Relaxed point defects in CdIn2SiAs4 (I-42m)

Each is one defect in a periodic cell, named by the atoms that it adds and removes. Nearby atoms may have rearranged, and its site needn't be the most stable one. Unless it was free, the lattice is the bulk crystal's, which may come from another functional.

C in place of one As atom (As23CCd6In12Si6, charge +1), loosely relaxed in r2SCAN+rVV10:
48
Lattice="2.9946 -8.9839 -5.7645 2.9946 8.9839 -5.7645 8.9839 -2.9946 5.7645" pbc="T T T"
In 6.071 -3.034 -8.678
In 8.611 0.067 -8.449
In 6.026 2.623 -8.447
As 5.208 -0.779 -7.537
C 6.674 0.7 -7.433
As 10.505 -1.317 -7.168
As 4.703 4.561 -7.171
As 7.34 -4.599 -7.003
Cd 9.038 -2.981 -5.761
Si 11.921 -0.002 -5.81
Si 5.969 -6.019 -5.709
Si 6.183 0.21 -5.688
Cd 3.047 3.1 -5.73
As 13.315 -1.352 -4.502
As 4.65 7.32 -4.476
As 10.608 -4.625 -4.399
As 7.422 -1.328 -4.43
As 4.663 1.449 -4.405
As 10.567 1.35 -4.42
As 7.328 4.581 -4.427
As 7.208 -7.436 -4.291
As 4.598 -4.768 -4.253
In 8.94 -6.013 -2.93
In 5.968 -2.936 -2.932
In 11.936 -2.919 -2.927
In 3.062 0.019 -2.876
In 8.941 6.013 -2.892
In 8.956 0.013 -2.788
In 5.976 3.012 -2.774
As 10.296 -7.65 -1.407
As 7.689 -4.265 -1.435
As 10.35 4.367 -1.362
As 4.414 -1.602 -1.328
As 10.429 -1.556 -1.285
As 1.637 1.598 -1.334
As 7.579 1.622 -1.239
Si 3.03 -3.006 -0.046
Si 9.037 -2.954 -0.011
Si 9.004 3.011 0.031
Cd 11.973 5.957 -0.01
Cd 5.931 0.014 0.123
Cd 6.26 -5.715 0.179
Cd 11.736 -6.355 0.323
As 10.409 -4.337 1.331
As 7.629 -1.641 1.345
As 10.349 1.635 1.393
In 9.013 -6.001 2.879
In 9.001 -0.04 2.901

C in place of one As atom (As47CCd12In24Si12, charge -1), relaxed in r2SCAN+rVV10:
96
Lattice="-8.9839 -8.9839 -5.7645 8.9839 -8.9839 -5.7645 5.9892 -5.9892 11.5289" pbc="T T T"
As -1.577 -16.321 -10.123
In 0.177 -15.242 -8.391
C 1.273 -16.692 -7.095
As -1.296 -13.396 -7.131
As 4.519 -13.44 -7.038
Si 0.226 -17.741 -6.002
Cd 2.689 -15.27 -5.968
Cd -2.972 -14.947 -5.762
Si 0.005 -11.99 -5.763
Si 5.936 -12.027 -5.768
Si -5.989 -11.93 -5.725
Cd -3.045 -8.957 -5.693
Cd 8.955 -9.006 -5.735
As 1.388 -19.245 -4.515
As -1.276 -16.574 -4.521
As 4.569 -16.56 -4.482
As 1.407 -13.391 -4.481
As 7.346 -13.357 -4.413
As -4.621 -13.342 -4.42
As -7.344 -10.55 -4.355
As -1.37 -10.607 -4.425
As 4.609 -10.6 -4.435
As 1.381 -7.338 -4.416
As -4.72 -7.405 -4.32
In 3.011 -17.969 -2.904
In 5.958 -14.989 -2.893
In -0.013 -14.941 -2.906
In 2.999 -12.005 -2.914
In 8.961 -11.953 -2.893
In -3.033 -11.932 -2.878
In -0.003 -8.974 -2.885
In 6.013 -9 -2.893
In -3.044 -5.983 -2.872
In 3.003 -5.966 -2.859
In -6.258 -8.801 -2.623
As 1.631 -16.321 -1.362
As 1.628 -10.365 -1.361
As -4.422 -10.284 -1.365
As 4.383 -19.575 -1.333
As 7.586 -16.366 -1.323
As -1.64 -13.572 -1.346
As 4.391 -13.574 -1.324
As 7.696 -10.267 -1.333
As -1.631 -7.608 -1.344
As 4.381 -7.612 -1.34
As 1.627 -4.333 -1.308
Si 3.038 -20.957 0.027
Cd 0.019 -17.956 -0.012
Si -2.987 -14.974 -0.008
Si 3.002 -14.961 -0.002
Si 8.975 -14.976 -0.002
Cd -5.977 -11.957 0.001
Cd 0 -11.97 0.001
Cd 6.053 -11.92 -0.017
Si -3.016 -8.978 0
Si 3 -8.988 -0.012
Cd -0.004 -5.986 0.002
Cd 6.011 -18.015 0.075
As 1.636 -19.581 1.345
As 10.347 -16.362 1.338
As -1.616 -16.346 1.345
As 4.376 -16.331 1.348
As 1.627 -13.592 1.348
As -1.635 -10.353 1.342
As 4.377 -10.351 1.341
As 1.623 -7.62 1.343
As 7.567 -19.69 1.444
As 7.629 -13.581 1.354
In 9.031 -11.899 2.825
In 6.07 -8.953 2.799
In 3.042 -17.994 2.893
In 8.983 -18.005 2.888
In 0.01 -14.974 2.895
In 5.989 -14.951 2.897
In 11.966 -14.978 2.885
In -2.993 -11.99 2.888
In 2.997 -11.965 2.896
In -0.008 -8.988 2.891
In 2.996 -5.986 2.89
As 1.401 -16.601 4.43
As 7.364 -16.59 4.423
As -1.378 -13.367 4.441
As 10.626 -13.305 4.411
As 1.354 -10.615 4.448
As 7.37 -10.592 4.404
As 4.658 -7.373 4.386
As 1.36 -4.611 4.423
As 4.597 -13.35 4.459
Cd 8.993 -14.944 5.742
Cd 3.013 -8.977 5.747
Si -0.015 -11.992 5.81
Si 5.991 -11.961 5.762
As 4.607 -10.609 7.121
As 4.611 -4.631 7.101
In 5.98 -8.98 8.658
As 4.326 -7.64 10.199

Zn in place of one In atom (As48Cd12In23Si12Zn, charge -1), relaxed in r2SCAN+rVV10:
96
Lattice="-8.9839 -8.9839 -5.7645 8.9839 -8.9839 -5.7645 5.9892 -5.9892 11.5289" pbc="T T T"
Cd -0.04 -17.916 -11.467
As -1.55 -16.238 -10.094
Zn -0.001 -14.985 -8.645
As 1.262 -16.526 -7.196
As -1.253 -13.428 -7.201
As 4.601 -13.349 -7.105
Si 0.018 -17.945 -5.795
Cd 2.943 -15.014 -5.826
Cd -2.937 -14.932 -5.829
Si -5.99 -11.974 -5.76
Si -0.014 -12.009 -5.796
Si 5.981 -11.986 -5.768
Cd -3.001 -8.987 -5.762
Cd 3.001 -8.99 -5.768
As 1.373 -19.329 -4.432
As -1.373 -16.593 -4.438
As 4.603 -16.591 -4.443
As -4.603 -13.363 -4.446
As 1.382 -13.352 -4.436
As 7.358 -13.356 -4.419
As -7.359 -10.594 -4.423
As -1.372 -10.623 -4.44
As 4.636 -10.598 -4.415
As -4.625 -7.37 -4.425
As 1.375 -7.362 -4.422
In 3.003 -17.974 -2.883
In 0.002 -14.969 -2.899
In 5.981 -14.986 -2.883
In -3.005 -11.973 -2.893
In 3 -11.978 -2.894
In 8.984 -11.968 -2.888
In -0.005 -8.995 -2.896
In -6.034 -8.941 -2.852
In 6.034 -8.942 -2.914
In -3.014 -5.99 -2.882
In 3.01 -5.992 -2.882
As -4.379 -10.347 -1.352
As 4.371 -19.586 -1.327
As 7.597 -16.358 -1.324
As 1.622 -16.343 -1.346
As -1.627 -13.599 -1.348
As 4.365 -13.603 -1.34
As 1.625 -10.357 -1.346
As 7.608 -10.352 -1.34
As -1.627 -7.619 -1.349
As 4.383 -7.615 -1.339
As 1.628 -4.367 -1.341
Si 3.025 -20.981 0.028
Cd 0.008 -17.971 0.006
Si 2.999 -14.982 0.004
Si 8.986 -14.98 -0.003
Cd 0.002 -11.979 -0.002
Cd 5.995 -11.978 0
Si -3 -8.99 -0.003
Si 2.999 -8.981 -0.007
Cd -0.003 -5.991 -0.005
Cd 6.03 -18.022 0.065
As 1.634 -19.588 1.342
As 4.367 -16.361 1.343
As 1.623 -13.605 1.344
As 7.619 -13.603 1.346
As -1.628 -10.363 1.345
As 4.36 -10.361 1.346
As 1.621 -7.617 1.342
As 7.534 -19.708 1.439
As 10.34 -16.361 1.352
In 3.043 -18.014 2.916
In 8.935 -18.015 2.852
In 0.005 -14.977 2.894
In 5.991 -14.987 2.88
In 11.971 -14.988 2.89
In -2.997 -11.985 2.9
In 2.984 -11.976 2.896
In 9 -11.976 2.883
In -0.007 -8.984 2.888
In 5.998 -8.981 2.87
In 3.005 -5.987 2.871
As 1.384 -16.617 4.416
As 7.367 -16.603 4.427
As -1.371 -13.36 4.437
As 4.621 -13.352 4.425
As 10.62 -13.349 4.434
As 1.355 -10.607 4.438
As 7.363 -10.607 4.422
As 4.62 -7.364 4.422
As 1.372 -4.622 4.416
Si -0.031 -11.965 5.796
Si 5.99 -11.977 5.767
Cd 2.99 -8.982 5.768
Si 5.99 -5.988 5.765
Cd 2.994 -2.992 5.764
As 4.616 -10.605 7.114
As 7.363 -7.362 7.109
As 4.611 -4.623 7.111
In 5.986 -8.975 8.66
As 4.372 -7.603 10.212

Li in place of one Cd atom (As48Cd11In24LiSi12, charge -1), relaxed in r2SCAN+rVV10:
96
Lattice="-8.9839 -8.9839 -5.7645 8.9839 -8.9839 -5.7645 5.9892 -5.9892 11.5289" pbc="T T T"
Li 0.007 -17.966 -11.518
As -1.57 -16.393 -10.3
In -0.03 -15.01 -8.701
As 1.371 -16.602 -7.13
As -1.357 -13.364 -7.125
As 4.61 -13.357 -7.106
Cd -2.984 -14.979 -5.778
Cd 2.987 -14.987 -5.783
Si 0.001 -11.987 -5.774
Si 5.993 -11.98 -5.781
Cd -3.005 -8.983 -5.761
Cd 3.012 -8.983 -5.763
As 4.614 -16.598 -4.422
As 1.373 -13.358 -4.425
As 7.355 -13.35 -4.413
As -1.371 -10.615 -4.425
As 4.625 -10.614 -4.418
As -4.622 -7.358 -4.418
As 1.377 -7.363 -4.418
In 2.994 -17.972 -2.879
In -0.003 -14.973 -2.879
In 5.992 -14.975 -2.877
In -2.996 -11.983 -2.874
In 2.997 -11.979 -2.888
In 9.027 -11.948 -2.932
In -6.021 -9.025 -2.93
In -0.001 -8.987 -2.882
In 6.031 -8.947 -2.936
In -2.999 -5.994 -2.884
In 2.997 -5.983 -2.874
As 7.619 -10.356 -1.368
As 4.382 -7.624 -1.36
As 4.36 -19.593 -1.34
As 1.621 -16.344 -1.335
As 7.621 -16.346 -1.335
As -1.621 -13.602 -1.327
As 4.359 -13.605 -1.336
As -4.378 -10.354 -1.348
As 1.623 -10.361 -1.336
As -1.624 -7.617 -1.335
As 1.63 -4.362 -1.337
Si 2.999 -20.963 0.024
Cd -0.011 -17.95 0.023
Cd 5.993 -17.977 0.003
Si -2.992 -14.972 0.024
Si 2.988 -14.972 0.014
Si 8.997 -14.968 0.002
Cd 0.001 -11.976 0.021
Cd 6.003 -11.971 -0.023
Si -3 -8.994 0.001
Si 3.006 -8.984 -0.009
Si 8.987 -8.989 -0.019
Cd -0.001 -5.98 0.002
Si 2.997 -2.996 0.025
As 1.577 -1.578 1.232
As 1.616 -19.58 1.345
As 7.622 -19.597 1.342
As 4.37 -16.345 1.348
As 7.615 -13.595 1.338
As 4.377 -10.359 1.337
As 10.356 -10.355 1.338
As 1.633 -7.612 1.338
As 7.619 -7.618 1.336
As 4.384 -4.383 1.343
As -1.625 -16.34 1.376
As 10.371 -16.328 1.361
As -4.364 -13.601 1.368
As 1.614 -13.609 1.366
As -1.638 -10.367 1.36
In 2.992 -17.967 2.892
In 8.987 -17.97 2.873
In 5.993 -14.967 2.886
In 12.02 -15.009 2.94
In -0.036 -14.936 2.941
In -2.96 -12.014 2.939
In 2.995 -11.972 2.884
In 8.99 -11.976 2.888
In 0.004 -8.987 2.875
In 5.992 -8.981 2.884
In 3.002 -5.988 2.891
As 1.367 -16.602 4.427
As 7.366 -16.596 4.425
As 4.619 -13.344 4.433
As 10.615 -13.342 4.423
As 1.385 -10.592 4.429
As 7.363 -10.601 4.432
As 4.625 -7.361 4.437
As 1.371 -4.605 4.416
As -1.422 -13.398 4.54
Si 0 -11.983 5.742
Si 5.99 -11.971 5.778
Cd 3.001 -8.979 5.786
Cd 3.006 -3.004 5.777
As 4.629 -10.597 7.133
In 5.954 -8.946 8.708
As 4.417 -7.562 10.311

Ag in place of one Cd atom (AgAs48Cd11In24Si12, charge -1), relaxed in r2SCAN+rVV10:
96
Lattice="-8.9839 -8.9839 -5.7645 8.9839 -8.9839 -5.7645 5.9892 -5.9892 11.5289" pbc="T T T"
As -1.584 -16.375 -10.244
In -0.019 -15 -8.68
As 1.371 -16.6 -7.115
As -1.363 -13.355 -7.117
As 4.609 -13.357 -7.107
Cd -2.989 -14.976 -5.772
Cd 2.99 -14.982 -5.778
Si -0.001 -11.983 -5.767
Si 5.997 -11.976 -5.786
Cd -3.006 -8.982 -5.762
Cd 3.008 -8.983 -5.763
As 1.377 -19.336 -4.42
As -1.363 -16.601 -4.427
As 4.619 -16.597 -4.425
As -4.606 -13.356 -4.423
As 1.377 -13.351 -4.422
As 7.357 -13.34 -4.416
As -1.373 -10.611 -4.422
As 4.629 -10.615 -4.422
As -4.621 -7.354 -4.417
As 1.38 -7.359 -4.418
In 3.003 -17.971 -2.878
In -0.001 -14.971 -2.881
In 5.994 -14.969 -2.888
In -2.997 -11.981 -2.873
In 3.005 -11.976 -2.889
In 9.017 -11.954 -2.914
In -6.017 -9.01 -2.915
In -0.004 -8.981 -2.881
In 6.017 -8.955 -2.915
In -3 -5.989 -2.89
In 2.999 -5.981 -2.873
As 7.613 -10.356 -1.36
As 4.36 -19.596 -1.338
As 1.621 -16.345 -1.342
As 7.609 -16.346 -1.342
As -1.619 -13.602 -1.329
As 4.369 -13.603 -1.34
As 1.623 -10.357 -1.344
As -4.376 -10.347 -1.345
As -1.625 -7.606 -1.339
As 4.372 -7.623 -1.345
As 1.626 -4.359 -1.342
Cd -0.008 -17.955 0.015
Cd 5.991 -17.977 0.002
Si 2.997 -14.976 0.001
Si 8.988 -14.977 0
Cd 0.004 -11.975 0.012
Cd 6.002 -11.973 -0.014
Si -2.993 -8.987 -0.003
Si 2.997 -8.985 0.001
Si 8.987 -8.991 -0.012
Cd -0.002 -5.977 0.001
Si 2.989 -2.99 0.022
As 1.618 -19.582 1.34
As 7.621 -19.596 1.341
As 4.371 -16.346 1.346
As 1.623 -13.614 1.347
As 7.616 -13.601 1.339
As 4.376 -10.356 1.342
As 1.624 -7.61 1.341
As 1.59 -1.59 1.28
As -1.623 -16.34 1.363
As 10.362 -16.332 1.355
As -1.629 -10.355 1.352
In 2.988 -17.964 2.891
In 8.985 -17.973 2.874
In 5.995 -14.973 2.884
In 12.008 -15.001 2.921
In -0.025 -14.946 2.917
In -2.972 -12.001 2.914
In 2.986 -11.974 2.88
In 8.99 -11.978 2.887
In 0.003 -8.988 2.884
In 5.995 -8.982 2.885
In 2.996 -5.983 2.888
As 1.366 -16.6 4.426
As 7.368 -16.598 4.428
As 4.612 -13.349 4.42
As 10.612 -13.341 4.421
As 1.381 -10.597 4.436
As 7.364 -10.608 4.431
As 4.619 -7.359 4.428
As 1.367 -4.612 4.425
As -1.408 -13.379 4.478
Si -0.006 -11.989 5.744
Ag -2.988 -14.962 5.765
Si 5.988 -11.982 5.768
Si 11.985 -11.986 5.788
Cd 2.999 -8.978 5.779
Si 5.99 -5.99 5.78
Cd 3.002 -3 5.771
As 4.629 -10.606 7.114
As 4.617 -4.619 7.121
In 5.959 -8.956 8.684
As 4.405 -7.575 10.26

Ag in place of one Cd atom (AgAs48Cd11In24Si12, charge +1), relaxed in r2SCAN+rVV10:
96
Lattice="-8.9839 -8.9839 -5.7645 8.9839 -8.9839 -5.7645 5.9892 -5.9892 11.5289" pbc="T T T"
As -1.611 -16.352 -10.329
In 0.004 -14.996 -8.716
As 1.366 -16.604 -7.149
As -1.373 -13.375 -7.149
As 4.618 -13.343 -7.129
Cd 2.981 -14.979 -5.798
Si -0.004 -11.998 -5.795
Si 5.963 -12.009 -5.733
As 4.607 -16.585 -4.441
As 1.364 -13.364 -4.447
As 7.351 -13.382 -4.418
As -1.374 -10.623 -4.447
As 4.591 -10.616 -4.422
As -4.597 -7.355 -4.422
As 1.362 -7.366 -4.435
In 8.984 -11.958 -2.95
In -6.019 -8.988 -2.952
In 6.014 -8.981 -2.957
In 2.97 -17.943 -2.91
In -0.012 -14.974 -2.896
In 5.973 -14.984 -2.861
In -2.99 -11.978 -2.891
In 2.965 -11.989 -2.887
In -0.002 -9.001 -2.901
In -2.978 -6.002 -2.862
In 2.992 -6.006 -2.909
As 4.349 -19.556 -1.359
As -4.395 -10.362 -1.372
As 7.615 -10.354 -1.388
As 4.389 -7.616 -1.38
As 1.624 -4.39 -1.359
As 1.605 -16.339 -1.341
As 7.632 -16.343 -1.348
As -1.62 -13.599 -1.34
As 4.341 -13.597 -1.341
As 1.614 -10.36 -1.343
As -1.619 -7.641 -1.338
Cd -0.015 -17.947 0.006
Cd 5.988 -17.946 -0.013
Si -2.993 -14.965 0.006
Si 2.968 -14.968 0.005
Si 9 -14.95 -0.012
Cd -5.983 -11.978 0.004
Cd -0.009 -11.971 0.011
Cd 5.99 -11.973 -0.035
Si -3.019 -8.998 -0.006
Si 3.013 -8.993 -0.028
Si 8.977 -8.986 -0.032
Cd 0.001 -6.005 -0.008
Cd 5.992 -5.994 -0.022
Si 3.024 -3.032 -0.047
Ag 0 -0.005 -0.004
As 1.614 -1.62 1.201
As 7.617 -19.564 1.335
As 4.368 -16.326 1.33
As 10.378 -16.328 1.348
As 7.606 -13.592 1.32
As 4.384 -10.355 1.326
As 10.348 -10.353 1.32
As 1.642 -7.616 1.32
As 7.61 -7.614 1.319
As 4.372 -4.375 1.345
As -1.627 -16.333 1.37
As -4.363 -13.601 1.36
As 1.599 -13.593 1.367
As -1.648 -10.376 1.36
In 3.011 -17.966 2.85
In 8.981 -17.941 2.88
In -0.024 -14.965 2.937
In 5.985 -14.955 2.877
In 12.007 -14.971 2.927
In -3.007 -11.997 2.936
In 3.006 -11.969 2.874
In 8.963 -11.963 2.86
In 0.001 -8.975 2.852
In 5.993 -8.977 2.875
In 2.998 -6 2.88
As 1.393 -16.607 4.406
As 7.35 -16.589 4.416
As 4.618 -13.329 4.427
As 10.588 -13.339 4.397
As 1.371 -10.598 4.398
As 7.362 -10.592 4.427
As 4.624 -7.362 4.429
As 1.385 -4.59 4.395
As -1.386 -13.359 4.546
Cd 8.983 -14.968 5.749
Si 11.948 -11.947 5.717
Cd 3.002 -14.97 5.754
Si 5.99 -11.957 5.771
Si 0.029 -11.945 5.787
Cd 2.997 -8.976 5.765
As 4.611 -10.588 7.129
As 10.601 -10.606 7.102
In 5.986 -8.953 8.694
As 4.371 -7.605 10.307

Ag in place of one Cd atom (AgAs48Cd11In24Si12, atomic moments summing to 0.6 μB), relaxed in r2SCAN+rVV10:
96
Lattice="-8.9839 -8.9839 -5.7645 8.9839 -8.9839 -5.7645 5.9892 -5.9892 11.5289" pbc="T T T"
As -1.604 -16.361 -10.289
In -0.008 -14.998 -8.696
As 1.367 -16.603 -7.131
As -1.367 -13.367 -7.129
As 4.61 -13.352 -7.114
Cd 2.983 -14.981 -5.782
Si -0.003 -11.99 -5.778
Si 5.97 -11.995 -5.752
Cd -2.997 -8.982 -5.765
As 4.61 -16.591 -4.428
As 1.368 -13.358 -4.429
As 7.351 -13.363 -4.415
As -1.374 -10.616 -4.432
As 4.605 -10.613 -4.416
As -4.611 -7.356 -4.418
As 1.366 -7.364 -4.423
In 2.983 -17.958 -2.89
In -0.008 -14.972 -2.882
In 5.982 -14.977 -2.867
In -2.994 -11.979 -2.88
In 2.98 -11.981 -2.881
In 8.994 -11.955 -2.932
In -6.017 -8.998 -2.93
In -0.004 -8.992 -2.887
In 6.015 -8.97 -2.932
In -2.991 -5.996 -2.871
In 2.99 -5.995 -2.888
As -4.387 -10.357 -1.356
As 7.615 -10.354 -1.369
As 4.38 -7.617 -1.363
As 4.353 -19.574 -1.343
As 1.612 -16.342 -1.335
As 7.623 -16.344 -1.339
As -1.623 -13.599 -1.332
As 4.351 -13.601 -1.336
As 1.616 -10.358 -1.336
As -1.624 -7.627 -1.334
As 1.623 -4.376 -1.343
Cd 5.989 -17.96 -0.001
Cd -0.015 -17.95 0.017
Si -2.997 -14.968 0.014
Si 2.978 -14.97 0.01
Si 8.995 -14.96 -0.002
Cd -0.007 -11.972 0.016
Cd 5.993 -11.973 -0.021
Si -3.01 -8.995 0
Si 3.005 -8.987 -0.013
Si 8.981 -8.986 -0.017
Cd -0.003 -5.993 0.001
Cd 5.994 -5.993 -0.011
Si 3.011 -3.015 -0.012
Ag 0 -0.002 0
As 1.606 -1.609 1.24
As 7.617 -19.58 1.341
As 4.366 -16.336 1.342
As 7.608 -13.594 1.334
As 4.376 -10.356 1.335
As 10.351 -10.354 1.335
As 1.633 -7.613 1.333
As 7.613 -7.615 1.334
As 4.375 -4.377 1.347
As 10.37 -16.329 1.356
As 1.606 -13.6 1.364
As -1.644 -10.369 1.361
In 3 -17.964 2.876
In 8.981 -17.955 2.881
In -0.026 -14.958 2.929
In 5.987 -14.962 2.884
In 12.003 -14.98 2.929
In -2.992 -12.001 2.934
In 2.999 -11.972 2.881
In 8.974 -11.97 2.878
In -0.001 -8.981 2.868
In 5.989 -8.979 2.882
In 2.995 -5.992 2.887
As 1.377 -16.602 4.419
As 7.355 -16.592 4.424
As 4.616 -13.339 4.431
As 10.597 -13.34 4.418
As 1.377 -10.594 4.415
As 7.359 -10.597 4.432
As 4.621 -7.359 4.432
As 1.374 -4.598 4.409
As -1.391 -13.367 4.523
Cd 8.986 -14.97 5.764
Si 0.016 -11.96 5.77
Si 5.987 -11.965 5.775
Si 11.959 -11.959 5.756
Cd 2.997 -8.976 5.775
Cd 2.999 -2.997 5.773
As 4.617 -10.593 7.129
As 10.597 -10.598 7.112
As 7.353 -7.352 7.135
As 4.617 -4.616 7.128
In 5.974 -8.956 8.696
As 4.377 -7.595 10.289

Al in place of one Si atom (AlAs48Cd12In24Si11, charge -1), relaxed in r2SCAN+rVV10:
96
Lattice="-8.9839 -8.9839 -5.7645 8.9839 -8.9839 -5.7645 5.9892 -5.9892 11.5289" pbc="T T T"
Cd 0.005 -17.954 -11.503
As -1.619 -16.343 -10.158
In 0.049 -14.968 -8.658
As 1.415 -16.554 -7.139
As -1.362 -13.363 -7.113
As 4.627 -13.341 -7.114
Al 0.002 -17.966 -5.764
Cd 3.001 -14.966 -5.79
Si -5.995 -11.964 -5.758
Si -0.001 -11.991 -5.766
Si 5.996 -11.977 -5.778
Cd 2.975 -8.992 -5.762
Cd 3.001 -20.959 -5.737
Cd -2.99 -14.967 -5.737
As 7.364 -13.369 -4.456
As -4.587 -7.359 -4.46
As -1.409 -16.555 -4.383
As 4.604 -16.6 -4.415
As 1.366 -13.362 -4.417
As -4.621 -13.337 -4.424
As -7.357 -10.6 -4.409
As -1.37 -10.613 -4.424
As 4.602 -10.618 -4.446
As 1.37 -7.356 -4.415
In 2.999 -18.008 -2.87
In -0.038 -14.966 -2.868
In 5.983 -14.967 -2.897
In -3 -11.972 -2.871
In 2.993 -11.988 -2.891
In 8.948 -11.975 -2.897
In 0 -8.989 -2.883
In 5.989 -9.024 -2.89
In -5.983 -8.937 -2.894
In -2.996 -5.99 -2.888
In 3.012 -5.993 -2.879
As 1.623 -16.345 -1.356
As 7.576 -10.395 -1.376
As 4.389 -19.589 -1.303
As 7.618 -16.32 -1.347
As -1.624 -13.574 -1.306
As 4.358 -13.611 -1.339
As 1.633 -10.352 -1.341
As -4.377 -10.344 -1.347
As -1.627 -7.619 -1.345
As 4.383 -7.615 -1.345
As 1.635 -4.36 -1.347
Si 3.011 -20.973 0.016
Cd 6.003 -17.937 0.003
Si -2.99 -14.967 0.016
Si 2.984 -14.983 -0.008
Si 8.99 -14.953 -0.001
Cd 0.01 -11.958 0.02
Cd 5.989 -11.979 -0.03
Si -3.006 -8.981 0.001
Si 3.008 -8.979 -0.001
Cd 0.011 -5.997 -0.021
As 1.627 -19.589 1.337
As 7.63 -19.567 1.314
As -1.608 -16.349 1.341
As 4.361 -16.338 1.347
As 1.632 -13.599 1.345
As 7.623 -13.583 1.345
As 4.386 -10.344 1.344
As 1.635 -7.602 1.34
As 10.351 -16.329 1.353
As -4.355 -13.599 1.357
As 10.396 -10.395 1.381
As -1.624 -10.341 1.352
In 3.004 -17.978 2.885
In 8.985 -17.963 2.884
In 0.005 -14.968 2.883
In 6.001 -14.963 2.865
In 11.981 -14.963 2.892
In -2.991 -11.969 2.895
In 3.012 -11.966 2.871
In 9.025 -11.98 2.897
In 0.003 -8.963 2.879
In 5.987 -8.94 2.897
In 2.999 -5.973 2.893
As 1.375 -16.599 4.419
As 7.347 -16.599 4.418
As -1.364 -13.346 4.427
As 4.632 -13.343 4.415
As 1.382 -10.595 4.407
As 7.358 -10.609 4.411
As 1.37 -4.596 4.417
As 10.612 -13.367 4.461
As 4.6 -7.35 4.459
Cd 3.018 -14.979 5.742
Cd 8.99 -8.989 5.744
Si 0.018 -11.967 5.751
Si 5.997 -11.97 5.762
Cd 2.982 -8.979 5.786
As 4.622 -10.604 7.11
In 5.996 -8.976 8.648
As 4.38 -7.6 10.192

Al in place of one Si atom (AlAs48Cd12In24Si11, atomic moments summing to 0.6 μB), relaxed in r2SCAN+rVV10:
96
Lattice="-8.9839 -8.9839 -5.7645 8.9839 -8.9839 -5.7645 5.9892 -5.9892 11.5289" pbc="T T T"
Cd 0.006 -17.951 -11.51
As -1.613 -16.345 -10.156
In 0.052 -14.957 -8.657
As 1.42 -16.558 -7.146
As -1.362 -13.363 -7.11
As 4.632 -13.336 -7.114
Al 0.004 -17.963 -5.762
Cd 3.004 -14.962 -5.796
Si -5.995 -11.964 -5.767
Si 0.002 -11.988 -5.764
Si 6.004 -11.971 -5.776
Cd 2.976 -8.984 -5.762
Cd 3.005 -20.958 -5.742
Cd -2.994 -14.96 -5.731
As 7.369 -13.369 -4.458
As -4.583 -7.355 -4.464
As -1.41 -16.551 -4.386
As 4.607 -16.592 -4.419
As 1.371 -13.365 -4.42
As -4.624 -13.33 -4.427
As -7.359 -10.599 -4.415
As -1.37 -10.612 -4.426
As 4.602 -10.616 -4.444
As 1.371 -7.354 -4.418
In 3.004 -17.995 -2.871
In -0.04 -14.956 -2.868
In 5.989 -14.956 -2.892
In -2.998 -11.972 -2.876
In 2.996 -11.986 -2.885
In 8.958 -11.979 -2.899
In 0 -8.989 -2.888
In 5.982 -9.01 -2.884
In -5.976 -8.939 -2.903
In -2.993 -5.989 -2.889
In 3.007 -5.984 -2.882
As 1.622 -16.343 -1.356
As 7.578 -10.398 -1.383
As -4.378 -10.344 -1.35
As -1.625 -7.617 -1.351
As 4.397 -19.589 -1.311
As 7.622 -16.317 -1.348
As -1.625 -13.568 -1.308
As 4.358 -13.611 -1.334
As 1.63 -10.352 -1.345
As 4.38 -7.606 -1.341
As 1.631 -4.358 -1.349
Si 3.013 -20.965 0.016
Cd 0.006 -17.968 -0.017
Cd 6.006 -17.932 -0.003
Si -2.988 -14.968 0.006
Si 2.985 -14.982 -0.001
Si 8.997 -14.951 -0.001
Cd 0.012 -11.955 0.019
Cd 5.99 -11.974 -0.03
Si -3.004 -8.979 -0.005
Si 3.004 -8.979 -0.004
Cd 0.013 -5.999 -0.027
As 1.63 -19.586 1.338
As 7.632 -19.561 1.312
As -1.608 -16.344 1.335
As 4.363 -16.344 1.346
As -4.353 -13.6 1.349
As 1.629 -13.597 1.343
As 7.621 -13.586 1.344
As -1.623 -10.337 1.348
As 4.383 -10.346 1.34
As 1.633 -7.601 1.337
As 10.357 -16.329 1.352
As 10.404 -10.403 1.383
In 3 -17.972 2.89
In 8.99 -17.956 2.885
In 0.006 -14.968 2.879
In 5.999 -14.964 2.867
In 11.989 -14.963 2.888
In -2.986 -11.97 2.885
In 3.01 -11.969 2.87
In 9.017 -11.978 2.9
In 0.004 -8.964 2.876
In 5.981 -8.938 2.892
In 3.003 -5.976 2.884
As 1.373 -16.593 4.418
As 7.351 -16.598 4.419
As -1.363 -13.346 4.425
As 4.63 -13.346 4.411
As 1.383 -10.592 4.404
As 7.36 -10.601 4.412
As 1.377 -4.599 4.415
As 10.618 -13.369 4.458
As 4.597 -7.349 4.454
Cd 3.018 -14.979 5.74
Si 0.019 -11.966 5.746
Si 5.994 -11.97 5.757
Cd 2.984 -8.981 5.781
As 4.621 -10.602 7.105
In 6 -8.979 8.637
As 4.387 -7.602 10.187
